Relaxed surfaces of Si2InP (P21/m)

Miller indices refer to the conventional cell with roughly a = 16.1 Å, b = 4.0 Å, c = 5.7 Å, beta = 90.3°. A slab's termination, or an adsorbate's site, needn't be the most stable one. Unless it was free, the lattice is the bulk crystal's, which may come from another functional.

A (100) slab (4 In, 4 P and 8 Si atoms), relaxed in r2SCAN+rVV10 with the first 5 atoms held:
16
Lattice="3.957 0 0 0 5.6747 0 0 0 28.2056" pbc="T T F"
P 2.968 3.949 11.153
P 0.989 1.119 13.352
In 2.968 5.198 13.382
Si 0.989 2.24 15.32
Si 2.968 3.572 15.39
P 0.989 1.623 6.95
In 2.968 3.055 7.583
Si 0.989 0.717 9.038
Si 2.968 5.083 9.195
In 0.989 2.341 11.09
Si 0.989 0.728 17.146
Si 2.968 5.033 17.253
Si 0.989 2.237 18.992
Si 2.968 3.57 19.137
In 0.989 0.268 20.646
P 2.968 4.486 21.22

A (011) slab (16 In, 16 P and 32 Si atoms), relaxed in r2SCAN+rVV10:
64
Lattice="6.9181 0 0 0.0296 16.0644 0 0 0 25.1119" pbc="T T F"
P 5.226 3.948 6.872
P 1.832 1.771 6.992
Si 1.373 9.557 7.023
Si 1.525 6.03 7.235
Si 6.228 5.743 7.635
In 4.69 11.469 7.646
In 1.361 13.931 7.61
Si 4.871 15.88 7.703
P 2.189 11.581 7.845
In 6.4 1.952 7.885
In 2.888 3.946 7.879
P 5.732 13.847 7.88
Si 2.569 0.06 8.186
Si 4.931 7.542 8.286
Si 2.529 7.867 8.294
Si 6.242 9.516 8.277
Si 5.701 6.442 10.385
P 6.165 1.972 10.519
P 2.735 4.212 10.521
In 2.265 11.836 10.451
In 5.769 14.083 10.547
Si 2.384 7.978 10.631
Si 5.897 9.974 10.597
Si 2.41 16.048 10.551
In 0.232 4.305 11.091
P 3.305 14.075 11.171
Si 0.167 0.077 11.361
In 3.752 2.032 11.377
Si 3.585 6.122 11.412
Si 0.147 8.102 11.39
Si 3.641 9.863 11.351
P 6.81 11.886 11.391
P 0.394 4.203 13.721
Si 0.139 7.988 13.722
Si 3.619 9.968 13.7
In 3.452 14.057 13.735
Si 3.563 6.227 13.761
Si 0.119 16.013 13.751
P 3.899 2.015 13.941
In 0.054 11.784 14.021
Si 1.307 6.115 14.515
Si 4.82 8.112 14.481
Si 4.794 0.041 14.561
In 1.435 2.006 14.565
P 4.469 11.878 14.591
P 1.039 14.118 14.593
In 4.939 4.254 14.661
Si 1.503 9.647 14.727
Si 0.962 6.574 16.835
Si 4.675 8.223 16.818
Si 2.273 8.547 16.826
Si 4.635 16.029 16.926
P 1.472 2.242 17.232
In 4.316 12.143 17.233
In 0.804 14.138 17.226
P 5.015 4.509 17.267
Si 2.333 0.21 17.409
In 5.843 2.159 17.502
In 2.514 4.62 17.466
Si 0.976 10.347 17.477
Si 5.679 10.06 17.877
Si 5.831 6.533 18.089
P 5.372 14.318 18.12
P 1.978 12.142 18.24

A (011) slab (16 In, 16 P and 32 Si atoms), relaxed in r2SCAN+rVV10:
64
Lattice="6.9181 0 0 0.0296 16.0644 0 0 0 25.1119" pbc="T T F"
P 5.223 3.944 6.882
P 1.81 1.755 6.985
Si 1.359 9.563 7.021
Si 1.507 6.008 7.345
In 4.693 11.488 7.64
In 1.35 13.929 7.602
Si 4.854 15.876 7.633
Si 6.193 5.739 7.678
P 2.19 11.581 7.84
In 6.383 1.93 7.894
In 2.886 3.904 7.878
P 5.728 13.85 7.871
Si 2.572 0.049 8.174
Si 4.918 7.563 8.283
Si 2.522 7.885 8.306
Si 6.233 9.529 8.283
Si 5.712 6.433 10.378
In 2.268 11.841 10.446
P 6.167 1.975 10.524
P 2.733 4.207 10.519
In 5.769 14.09 10.529
Si 2.408 16.049 10.539
Si 2.388 7.983 10.643
Si 5.898 9.975 10.603
In 0.236 4.292 11.113
P 3.307 14.078 11.167
Si 0.168 0.078 11.361
In 3.754 2.022 11.379
Si 3.591 6.117 11.401
Si 0.149 8.101 11.39
Si 3.642 9.87 11.359
P 6.812 11.889 11.381
P 0.392 4.2 13.731
Si 0.137 7.989 13.722
Si 3.613 9.973 13.711
In 3.45 14.067 13.733
Si 3.562 6.219 13.753
Si 0.118 16.012 13.751
P 3.897 2.012 13.945
In 0.05 11.797 13.999
Si 1.306 6.114 14.509
Si 4.816 8.106 14.469
Si 4.796 0.04 14.573
In 1.435 1.999 14.583
P 4.471 11.882 14.592
P 1.037 14.114 14.588
In 4.936 4.248 14.665
Si 1.492 9.656 14.734
Si 0.971 6.56 16.829
Si 4.682 8.204 16.806
Si 2.286 8.527 16.829
Si 4.632 16.041 16.938
P 1.476 2.24 17.24
In 4.318 12.185 17.234
In 0.821 14.159 17.218
P 5.014 4.509 17.272
Si 1.011 10.351 17.434
Si 2.35 0.214 17.479
In 5.854 2.16 17.51
In 2.511 4.602 17.471
Si 5.697 10.081 17.767
Si 5.845 6.526 18.091
P 5.394 14.335 18.127
P 1.981 12.145 18.23

A (101) slab (16 In, 16 P and 32 Si atoms), relaxed in r2SCAN+rVV10 with the first 24 atoms held:
64
Lattice="7.914 0 0 0 17.0252 0 0 0 24.231" pbc="T T F"
Si 0.989 10.345 10.427
Si 4.946 10.345 10.427
Si 2.968 14.198 10.517
Si 6.925 14.198 10.517
Si 0.989 4.001 11.076
Si 4.946 4.001 11.076
In 2.968 16.631 11.386
In 6.925 16.631 11.386
P 0.989 6.221 11.475
P 4.946 6.221 11.475
Si 2.968 10.719 11.707
Si 6.925 10.719 11.707
Si 2.968 12.943 12.524
Si 6.925 12.943 12.524
P 0.989 0.164 12.881
P 4.946 0.164 12.881
In 2.968 6.704 12.986
In 6.925 6.704 12.986
In 0.989 2.693 13.312
In 4.946 2.693 13.312
P 2.968 9.233 13.417
P 6.925 9.233 13.417
Si 0.989 13.479 13.773
Si 4.946 13.479 13.773
Si 2.937 10.362 7.118
In 6.746 5.335 7.212
P 0.158 15.091 7.43
P 5.774 15.092 7.432
In 1.933 5.449 7.69
P 2.949 8.03 7.863
P 6.904 8.231 7.972
Si 6.895 10.443 8.039
Si 1.093 11.444 8.374
Si 4.792 11.446 8.377
In 0.887 0.247 8.456
In 5.048 0.249 8.455
Si 0.911 13.72 9.194
Si 5.019 13.719 9.197
P 2.967 1.351 9.344
P 6.925 1.52 9.49
In 4.849 7.943 9.527
In 1.025 7.963 9.551
Si 2.977 3.677 9.724
Si 6.925 3.791 9.758
Si 0.999 15.676 14.557
Si 4.929 15.686 14.567
P 2.969 2.8 14.914
In 1.027 9.842 14.948
In 4.911 9.844 14.949
P 6.92 3.14 14.956
Si 2.993 4.986 15.18
Si 6.946 5.391 15.251
Si 1.166 6.153 15.92
Si 0.998 12.341 15.863
Si 4.952 12.349 15.86
Si 6.917 15.846 15.869
Si 2.964 15.861 15.918
Si 4.811 6.113 16.021
Si 2.971 13.531 16.222
Si 6.939 13.53 16.25
In 0.056 1.288 16.79
P 1.843 8.066 16.768
P 4.113 8.066 16.772
In 3.129 1.336 17.394

A (101) slab (16 In, 16 P and 32 Si atoms), relaxed in r2SCAN+rVV10 with the first 24 atoms held:
64
Lattice="7.914 0 0 0 17.0252 0 0 0 24.231" pbc="T T F"
Si 0.989 10.345 10.427
Si 4.946 10.345 10.427
Si 2.968 14.198 10.517
Si 6.925 14.198 10.517
Si 0.989 4.001 11.076
Si 4.946 4.001 11.076
In 2.968 16.631 11.386
In 6.925 16.631 11.386
P 0.989 6.221 11.475
P 4.946 6.221 11.475
Si 2.968 10.719 11.707
Si 6.925 10.719 11.707
Si 2.968 12.943 12.524
Si 6.925 12.943 12.524
P 0.989 0.164 12.881
P 4.946 0.164 12.881
In 2.968 6.704 12.986
In 6.925 6.704 12.986
In 0.989 2.693 13.312
In 4.946 2.693 13.312
P 2.968 9.233 13.417
P 6.925 9.233 13.417
Si 0.989 13.479 13.773
Si 4.946 13.479 13.773
Si 2.938 10.359 7.113
In 6.741 5.332 7.212
P 0.159 15.087 7.427
P 5.772 15.087 7.427
In 1.929 5.446 7.692
P 2.943 8.024 7.862
P 6.9 8.227 7.972
Si 6.897 10.441 8.035
Si 1.096 11.442 8.371
Si 4.792 11.446 8.376
In 0.886 0.242 8.457
In 5.049 0.246 8.451
Si 0.91 13.72 9.192
Si 5.02 13.72 9.195
P 2.967 1.349 9.34
P 6.924 1.517 9.491
In 4.843 7.945 9.528
In 1.021 7.966 9.553
Si 2.978 3.673 9.72
Si 6.925 3.789 9.757
Si 0.97 15.667 14.552
Si 4.94 15.683 14.566
P 2.968 2.786 14.912
In 1.023 9.943 14.929
In 4.915 9.945 14.93
P 6.92 3.115 14.966
Si 2.983 4.965 15.178
Si 6.944 5.365 15.245
Si 0.878 12.412 15.878
Si 5.066 12.417 15.878
Si 2.952 15.749 15.895
Si 6.908 15.734 15.898
Si 1.166 6.14 15.951
Si 4.802 6.131 15.957
Si 2.969 13.424 16.207
In 0.052 1.13 16.743
P 1.862 8.065 16.709
P 4.103 8.062 16.706
Si 6.934 13.517 16.958
In 3.139 1.259 17.361

A (41-2) slab (24 In, 24 P and 48 Si atoms), relaxed in r2SCAN+rVV10:
96
Lattice="9.7382 0 0 -3.1036 18.5385 0 0 0 24.8558" pbc="T T F"
P 0.113 13.239 6.748
P 6.621 10.653 6.985
Si -0.358 4.157 7.133
Si 3.474 15.913 7.083
P 0.048 17.937 7.342
P 6.518 1.996 7.375
Si 2.859 6.173 7.361
In 2.487 13.531 7.492
In -0.688 11.055 7.674
Si 5.977 8.767 7.916
Si 5.62 15.816 7.874
In -2.389 17.77 7.933
In 4.101 1.68 7.971
Si 3.756 8.21 8.042
Si 7.259 3.97 8.063
Si 0.635 6.046 8.051
P 6.719 14.3 9.021
In -0.433 14.444 8.957
In 6.022 11.807 9.23
P 3.491 11.87 9.165
Si 2.915 16.74 9.254
Si 0.514 16.877 9.314
In 0.548 3.274 9.449
Si 3.695 5.431 9.447
In 7.017 0.605 9.531
Si 6.059 5.369 9.469
Si 0.421 9.68 9.549
Si 2.772 9.763 9.462
Si -0.363 7.472 9.598
Si 7.016 7.505 9.555
P 9.551 0.808 9.695
P 3.089 3.228 9.665
P 0.235 13.055 11.089
P 3.51 15.538 11.078
In 6.046 15.626 11.195
In 2.781 13.086 11.311
Si -0.306 17.904 11.336
Si 2.898 6.523 11.398
Si 3.717 8.737 11.42
Si 6.975 10.823 11.437
Si -0.387 10.894 11.408
Si -2.675 18.034 11.431
Si 6.12 8.621 11.464
In 7.047 4.282 11.622
Si 0.529 6.512 11.573
In 3.782 1.75 11.666
P 6.329 1.831 11.703
P -0.144 4.354 11.675
P 6.779 14.184 13.181
In -0.412 14.256 13.234
P 0.306 16.708 13.153
In 2.852 16.788 13.19
Si 6.105 12.027 13.282
Si 9.31 0.504 13.425
Si 7.022 7.645 13.447
Si -0.34 7.715 13.418
Si 2.918 9.802 13.436
Si 0.515 9.917 13.392
Si 6.94 0.635 13.519
In 3.853 5.452 13.545
Si 3.736 12.016 13.457
In 0.589 2.913 13.661
P 3.124 3.001 13.777
P 6.399 5.483 13.767
P 3.545 15.311 15.191
P -2.917 17.731 15.161
Si 6.214 8.858 15.307
Si -0.381 11.033 15.301
Si 6.997 11.067 15.258
In -0.382 17.934 15.325
Si 3.862 8.776 15.393
Si 2.939 13.108 15.409
Si 0.575 13.17 15.386
In 6.087 15.265 15.406
Si 6.12 1.662 15.542
Si 3.72 1.798 15.602
In 0.612 6.732 15.625
P 3.144 6.669 15.691
P -0.084 4.239 15.835
In 7.068 4.095 15.899
Si 2.878 10.328 16.814
Si 6 12.493 16.805
Si -0.625 14.569 16.793
In 9.023 0.768 16.922
Si 0.657 9.771 16.94
In 2.534 16.858 16.885
Si 1.014 2.723 16.982
In 7.322 7.483 17.182
In 4.148 5.008 17.364
P 6.587 0.601 17.514
Si 3.776 12.366 17.495
P 0.117 16.543 17.48
Si 6.992 14.382 17.722
Si 3.161 2.625 17.773
P 0.014 7.885 17.871
P 6.522 5.3 18.107
